Relaxed structures: amorphous Zr56Al44 oxynitride with 44% N

A learned potential made each cell by melting and quenching, and DFT then relaxed it at 0 K.

A cell of the glass, with its volume free (Al18N26O34Zr23), relaxed in r2SCAN+rVV10:
101
Lattice="10.7444 0 0 0 10.7444 0 0 0 10.7444" pbc="T T T"
N 1.343 4.009 0.233
Zr 8.624 6.909 0.17
O 7.82 9.032 0.296
Zr 6.983 2.46 0.364
Zr 5.752 9.599 0.538
Al 0.396 8.825 0.56
Zr 10.122 3.409 0.715
N 8.941 1.416 0.771
Zr 3.167 3.407 0.8
Al 2.655 10.708 0.946
O 5.184 3.088 1.126
O 3.716 5.54 1.12
O 9.79 5.508 1.082
N 6.816 6.295 1.133
O 2.532 1.619 1.604
N 9.782 8.084 1.693
N 1.192 9.967 1.684
O 8.075 3.569 1.832
O 4.107 10.112 1.842
O 1.308 6.35 1.929
Al 8.432 9.247 2.054
O 6.725 9.137 2.44
O 6.688 1.486 2.525
Al 10.429 6.622 2.611
N 10.629 2.93 2.694
Al 2.752 5.681 2.656
Zr 7.335 5.215 2.811
Zr 8.664 1.699 2.914
Al 1.57 2.238 3.071
O 9.212 10.475 3.081
Zr 5.047 2.558 3.238
N 2.86 3.719 3.173
Zr 0.452 9.761 3.556
Al 3.861 10.258 3.621
N 9.216 5.693 3.772
N 5.903 4.219 3.958
Al 6.464 8.527 4.037
Al 10.164 4.088 4.084
O 1.155 0.933 4.215
O 6.671 6.782 4.188
O 0.188 7.665 4.213
N 4.203 1.132 4.449
N 2.914 6.319 4.408
O 2.386 9.459 4.372
O 8.774 3.055 4.54
N 4.973 9.212 4.662
Al 2.649 4.455 4.948
O 7.95 8.907 4.929
N 0.799 4.591 5.271
Al 1.029 6.551 5.363
Zr 8.634 7.017 5.399
O 7.331 1.163 5.649
Zr 3.462 8.073 5.564
Zr 5.605 5.415 5.652
O 10.435 10.14 5.842
Al 7.847 2.866 6.012
Zr 5.18 0.151 6.072
Zr 1.616 0.12 6.367
N 3.689 4.552 6.525
Zr 8.482 10.38 6.497
O 10.261 6.42 6.578
N 6.368 3.759 6.694
N 7.311 6.225 6.719
O 4.874 7.257 6.846
Al 10.678 4.644 6.965
N 1.929 7.273 6.968
N 3.467 9.873 7.05
N 9.12 3.65 7.231
O 8.778 8.467 7.426
N 6.586 9.935 7.446
N 1.882 1.651 7.586
Al 2.624 5.639 7.632
N 4.883 1.303 7.781
Zr 4.735 3.323 7.92
Zr 6.516 7.955 7.893
Zr 10.65 8.077 8.071
O 1.178 9.597 8.058
N 8.53 0.899 8.285
N 1.202 4.666 8.307
Zr 7.472 4.737 8.302
Al 6.537 0.874 8.536
Al 3.284 0.875 8.569
Al 9.3 2.537 8.671
Zr 3.013 8.565 8.735
Al 1.502 2.941 8.927
O 6.585 2.695 9.069
O 5.464 4.893 9.135
O 3.157 6.318 9.212
O 7.362 6.651 9.303
O 10.24 6.603 9.467
O 10.742 2.275 9.615
O 3.253 2.63 9.568
N 5.091 8.259 9.785
O 8.584 3.763 9.927
O 10.126 9.238 9.897
O 3.149 10.507 9.975
Zr 8.759 10.712 10.126
Zr 1.289 5.906 10.278
O 1.631 8.033 10.281
N 6.535 0.447 10.356
Zr 5.207 6.278 10.542

A cell of the glass, with its volume free (Al18N26O34Zr23), relaxed in r2SCAN+rVV10:
101
Lattice="10.6617 0 0 0 10.6617 0 0 0 10.6617" pbc="T T T"
N 5.038 4.831 0.075
Al 8.748 2.859 0.394
O 7.864 6.381 0.408
N 9.68 9.585 0.457
N 10.116 1.827 1.006
Al 1.694 6.493 1.004
Zr 5.215 3.094 1.195
Al 9.262 5.61 1.165
Zr 5.91 6.336 1.19
O 10.566 6.759 1.319
N 1.927 8.38 1.297
O 7.226 10.139 1.28
Al 1.318 1.739 1.442
O 7.331 3.225 1.355
Al 0.09 8.521 1.485
O 4.684 10.337 1.797
N 3.08 2.516 1.94
Zr 9.013 0.204 2.176
O 5.017 7.804 2.247
N 2.709 5.957 2.43
N 5.734 4.893 2.832
O 8.944 5.117 2.803
O 7.574 7.816 2.782
O 0.568 3.788 3.05
Zr 3.12 7.977 3.016
Zr 6.238 9.393 2.963
O 10.345 9.374 2.97
O 0.64 1.15 3.128
O 5.799 2.032 3.128
Zr 3.928 1.07 3.28
Zr 2.569 4.182 3.396
O 8.678 2.026 3.485
Zr 7.454 3.812 3.46
O 2.654 10.1 3.561
Al 0.959 10.239 3.839
O 7.794 10.434 3.814
Al 10.348 2.487 3.978
Al 10.454 5.133 4.062
Al 8.324 7.34 4.28
Al 5.33 5.805 4.386
O 10.011 6.827 4.407
O 1.839 7.743 4.542
O 3.279 2.48 4.633
N 5.228 10.442 4.624
O 4.445 7.348 4.69
Zr 6.843 1.17 5.044
O 9.406 3.957 4.964
O 6.995 6.225 4.984
N 1.518 5.023 5.179
O 6.716 3.274 5.381
Al 0.304 7.999 5.418
O 0.428 9.815 5.441
O 0.253 2.044 5.598
N 4.397 4.926 5.733
N 8.304 8.378 5.83
Zr 3.001 6.674 6.039
Al 6.925 7.341 6.414
Zr 3.104 3.285 6.477
Zr 4.419 10.165 6.476
N 8.276 1.065 6.664
Zr 9.217 2.962 6.848
Al 0.66 5.413 6.79
O 2.992 8.786 6.758
Zr 0.789 0.631 6.907
Al 5.906 4.255 6.874
O 5.757 0.891 7.009
N 0.805 7.201 6.986
N 2.842 1.055 7.188
O 5.825 8.551 7.193
Zr 8.31 9.779 7.353
O 1.966 4.556 7.718
O 6.511 6.119 7.691
N 9.961 4.775 7.789
N 4.574 3.374 7.967
N 7.438 3.682 7.952
N 10.248 9.959 8.084
N 0.053 2.107 8.316
N 3.769 6.729 8.279
Al 10.634 8.127 8.347
Al 2.871 8.316 8.445
Zr 6.663 1.853 8.593
Al 5.455 7.384 8.575
N 8.9 7.538 8.758
Zr 8.361 5.41 8.875
O 7.197 10.097 9.142
Zr 3.289 1.391 9.248
Zr 0.561 3.907 9.324
Zr 3.588 4.852 9.289
O 1.391 8.424 9.385
N 3.704 9.757 9.424
O 8.313 1.694 9.805
Zr 10.238 0.615 9.856
O 2.425 3.105 9.859
N 5.236 1.561 10.207
O 1.755 5.528 10.229
N 5.934 7.947 10.254
Zr 8.048 8.449 10.352
N 9.494 4.426 10.454
N 1.65 0.606 10.616
Al 2.208 9.538 10.581
Zr 5.447 10.073 10.568

A cell of the glass, with its volume free (Al17N25O32Zr22), relaxed in r2SCAN+rVV10:
96
Lattice="10.5174 0 0 0 10.5174 0 0 0 10.5174" pbc="T T T"
N 7.288 9.661 0.048
N 9.939 4.502 0.055
N 9.165 7.673 0.063
Al 5.482 9.359 0.118
Al 7.296 0.959 0.373
Zr 6.259 3.486 0.538
O 1.251 6.785 0.499
Zr 8.443 5.877 0.969
Zr 3.433 7.34 0.994
Zr 9.173 9.511 1.116
O 0.731 2.027 1.237
O 8.723 1.094 1.459
N 6.068 1.541 1.581
N 4.827 8.842 1.725
N 3.367 1.067 1.776
N 7.688 4.037 1.948
Zr 9.866 3.47 2.051
O 4.902 3.915 2.108
Al 0.6 7.049 2.181
N 9.992 5.677 2.609
Al 1.872 1.82 2.685
Al 4.656 2.249 2.735
O 7.369 6.556 2.669
O 2.294 7.044 2.694
N 10.469 8.747 2.673
O 7.84 9.572 2.787
Al 4.034 10.114 2.77
O 4.817 6.513 2.962
O 1.177 3.504 3.058
Zr 7.422 1.189 3.226
Zr 6.304 8.169 3.201
Zr 6.203 4.847 3.369
O 9.015 2.49 3.668
Al 1.221 9.634 3.733
O 0.803 0.855 3.807
O 5.496 10.472 3.93
N 3.31 2.278 4.097
N 2.977 9.312 4.065
Al 9.211 9.269 4.214
N 6.109 2.549 4.316
Zr 9.067 6.197 4.391
Zr 3.479 7.25 4.411
Al 2.176 3.668 4.471
O 7.893 4.71 4.794
O 2.639 5.332 4.824
N 8.087 7.972 4.83
O 8.456 0.245 4.952
O 5.404 7.806 5.019
O 0.311 9.159 5.197
Zr 9.979 1.954 5.324
O 5.517 5.066 5.418
Zr 4.331 1.012 5.478
O 0.014 6.204 5.853
N 1.018 3.369 5.951
Zr 6.68 3.396 6.022
Zr 6.823 9.082 6.15
O 2.533 0.677 6.523
Al 1.172 9.953 6.499
Al 5.308 6.35 6.613
Zr 1.84 5.354 6.731
O 3.564 6.933 6.677
O 8.478 2.52 6.85
N 4.939 9.922 6.797
N 0.017 0.757 6.947
N 5.153 2.253 7.16
O 6.612 7.395 7.287
Al 9.758 6.505 7.408
Zr 1.594 2.154 7.601
O 8.564 5.273 7.654
O 1.746 8.881 7.746
N 7.376 10.109 7.877
O 5.149 5.105 7.993
O 9.395 8.123 7.95
Al 5.734 0.634 8.067
N 2.508 4.025 8.225
Zr 8.995 0.758 8.276
Al 4.326 3.53 8.297
Zr 3.799 8.956 8.293
N 0.792 6.194 8.429
O 10.426 2.418 8.983
Zr 8.763 3.818 8.973
Zr 7.606 8.176 9.109
Zr 0.606 8.231 9.438
N 4.701 0.059 9.496
O 2.233 1.337 9.497
Al 5.297 6.003 9.53
N 7.519 2.212 9.555
N 5.248 7.828 9.559
O 4.485 2.896 9.946
Zr 1.445 5.025 9.901
N 10.247 10.231 9.867
N 6.932 5.332 10.104
O 2.605 8.645 10.127
Al 0.645 1.259 10.23
O 3.696 5.673 10.387
Al 3.744 1.31 10.457

A cell of the glass, with its volume free (Al18N26O32Zr22), relaxed in r2SCAN+rVV10:
98
Lattice="10.7676 0 0 0 10.7676 0 0 0 10.7676" pbc="T T T"
O 8.771 6.461 0.113
Al 7.325 5.37 0.184
N 5.329 4.057 0.277
Zr 9.015 8.415 0.269
N 8.446 3.917 0.491
N 0.829 6.923 0.523
N 5.752 0.868 0.624
Zr 3.799 10.704 0.667
O 7.43 9.617 0.989
O 6.389 6.589 1.123
Al 5.202 2.518 1.268
Zr 4.4 5.658 1.258
N 8.549 1.383 1.505
O 3.458 2.009 1.501
Al 2.145 3.252 1.494
Zr 10.496 0.785 1.626
O 10.195 9.472 1.622
Zr 1.37 8.84 1.804
Al 7.046 0.332 1.924
Al 1.359 5.957 2.001
Al 7.949 3.039 2.12
O 3.587 9.255 2.081
O 10.597 5.143 2.154
O 0.824 2.441 2.338
N 2.75 4.76 2.311
N 6.199 2.877 2.741
O 1.457 10.735 2.659
Al 6.509 7.022 2.947
N 4.726 6.628 3.128
O 8.186 6.464 3.216
N 1.915 7.266 3.178
Al 9.457 5.263 3.407
Al 3.703 8.121 3.446
N 6.333 0.099 3.55
O 8.651 3.726 3.644
Zr 1.571 1.63 4.062
Zr 5.502 1.782 4.303
O 6.821 8.168 4.32
Zr 3.026 5.323 4.353
Al 1.336 7.99 4.772
N 10.45 8.657 4.779
N 10.579 1.08 4.857
O 4.479 3.916 5.042
O 10.003 5.885 4.957
N 3.044 8.876 5.021
Al 6.625 9.811 4.977
N 3.398 1.365 5.068
Zr 8.744 7.547 5.086
N 1.682 3.764 5.224
Al 8.101 3.632 5.329
Al 9.995 10.229 5.496
O 7.048 2.259 5.64
O 4.211 6.41 5.673
O 8.25 9.756 5.815
Al 3.663 10.445 5.833
O 1.683 6.586 5.869
O 7.085 5.03 5.972
Al 5.324 5.147 6.06
N 5.517 10.578 6.242
N 9.492 3.768 6.514
Zr 3.177 2.975 6.637
Zr 0.518 4.981 6.588
Zr 10.53 1.863 6.802
Zr 3.221 7.827 6.96
O 8.504 7.239 7.105
N 10.293 10.576 7.338
Zr 6.536 1.228 7.399
O 1.645 1.618 7.445
O 4.513 4.53 7.502
N 2.901 9.938 7.473
Zr 8.29 5.174 7.835
O 5.022 7.601 7.758
O 1.779 4.022 7.917
N 4.677 1.877 8.123
Zr 8.675 9.284 8.053
O 1.743 7.81 8.441
N 7.36 3.123 8.508
Al 3.978 0.145 8.581
O 10.127 5.394 8.603
Zr 1.075 9.956 8.733
O 10.163 2.535 8.841
N 7.673 0.352 8.952
Zr 5.478 3.706 9.047
O 6.732 5.67 9.235
Zr 1.361 2.42 9.431
N 10.088 8.932 9.427
Zr 5.462 7.654 9.603
O 7.38 8.559 9.558
O 2.72 0.785 9.773
N 4.848 9.725 9.797
Zr 8.546 2.106 9.952
Al 2.135 7.47 10.118
Al 6.578 10.288 10.248
O 0.213 0.859 10.489
N 3.787 6.798 10.484
Zr 10.394 5.152 10.693
O 2.064 9.244 10.687
N 1.317 3.885 10.761

A cell of the glass, with its volume free (Al18N26O34Zr23), relaxed in r2SCAN+rVV10:
101
Lattice="10.8522 0 0 0 10.8522 0 0 0 10.8522" pbc="T T T"
N 6.791 8.939 0.094
Al 10.646 9.861 0.245
O 5.433 3.466 0.39
O 1.525 9.597 0.436
Al 1.87 2.668 0.487
N 9.711 8.287 0.495
Zr 4.928 8.197 0.935
N 9.762 0.391 1.032
Zr 4.124 4.942 0.981
Al 2.899 10.657 0.961
O 8.288 6.189 1.328
O 8.252 3.239 1.367
N 1.822 1.174 1.595
N 0.576 5.89 1.742
Zr 8.006 9.849 1.726
Zr 6.405 2.192 1.759
N 2.61 3.779 1.913
Al 0.059 1.154 2.247
O 4.006 6.621 2.202
O 3.56 9.51 2.205
O 4.471 1.341 2.32
Zr 9.915 7.275 2.253
O 6.996 0.478 2.712
Al 1.021 4.428 2.747
O 6.036 8.914 2.665
Al 2.96 2.156 2.761
O 0.014 2.91 2.801
Zr 7.864 4.796 2.778
N 6.308 3.566 3.307
O 6.554 6.304 3.331
N 8.746 8.752 3.257
Zr 5.104 10.587 3.604
O 0.379 8.384 3.79
Zr 2.355 8.746 3.769
O 10.69 0.642 3.918
O 9.334 5.581 3.982
Zr 4.602 6.07 4.193
Zr 7.071 8.043 4.387
N 2.35 2.262 4.475
Al 0.508 2.414 4.504
O 0.921 4.463 4.612
N 3.246 10.177 4.898
Al 5.735 3.147 5.029
N 3.049 7.316 5.002
N 5.113 1.396 5.09
Al 10.135 8.445 5.24
N 6.029 9.648 5.287
Al 9.809 0.549 5.447
N 4.359 4.43 5.373
Al 10.361 5.33 5.419
Al 3.313 1.115 5.529
Al 2.666 3.691 5.685
N 5.698 6.991 5.688
O 8.141 0.987 5.902
O 0.097 6.937 5.942
O 8.494 8.001 5.89
N 10.506 2.176 6.058
Zr 4.355 8.589 6.302
Zr 6.282 0.464 6.515
N 6.871 3.532 6.531
N 10.125 9.903 6.523
O 9.57 4.748 6.914
O 1.973 4.796 7
Zr 5.835 5.319 6.998
Zr 1.834 6.856 7.022
N 3.082 2.242 7.094
Zr 8.856 2.657 7.109
O 2.418 8.74 7.323
Al 8.549 9.052 7.328
O 4.065 6.834 7.736
O 4.685 10.191 7.663
O 7.34 10.127 8.002
Al 10.801 10.831 8.045
O 5.649 1.488 8.412
O 1.667 0.079 8.483
Zr 2.955 3.827 8.533
Al 8.8 5.151 8.462
O 7.196 5.883 8.528
Zr 3.5 0.832 8.601
N 4.829 4.477 8.625
O 9.726 1.244 8.667
O 8.672 7.955 8.67
N 1.03 7.135 9.032
N 8.349 3.468 9.111
Zr 6.3 3.156 9.35
Zr 2.102 8.934 9.346
O 10.692 9.552 9.319
Al 4.224 6.347 9.438
Al 10.18 7.776 9.506
Zr 6.175 10.552 9.693
O 9.666 5.944 9.783
O 2.908 2.328 9.953
N 2.826 5.236 10.242
O 3.582 7.885 10.213
Zr 7.564 7.013 10.406
N 4.134 10.532 10.411
N 7.143 1.282 10.645
Zr 9.066 2.1 10.562
Zr 0.745 5.469 10.64
O 0.397 3.41 10.662
N 5.585 6.4 10.794
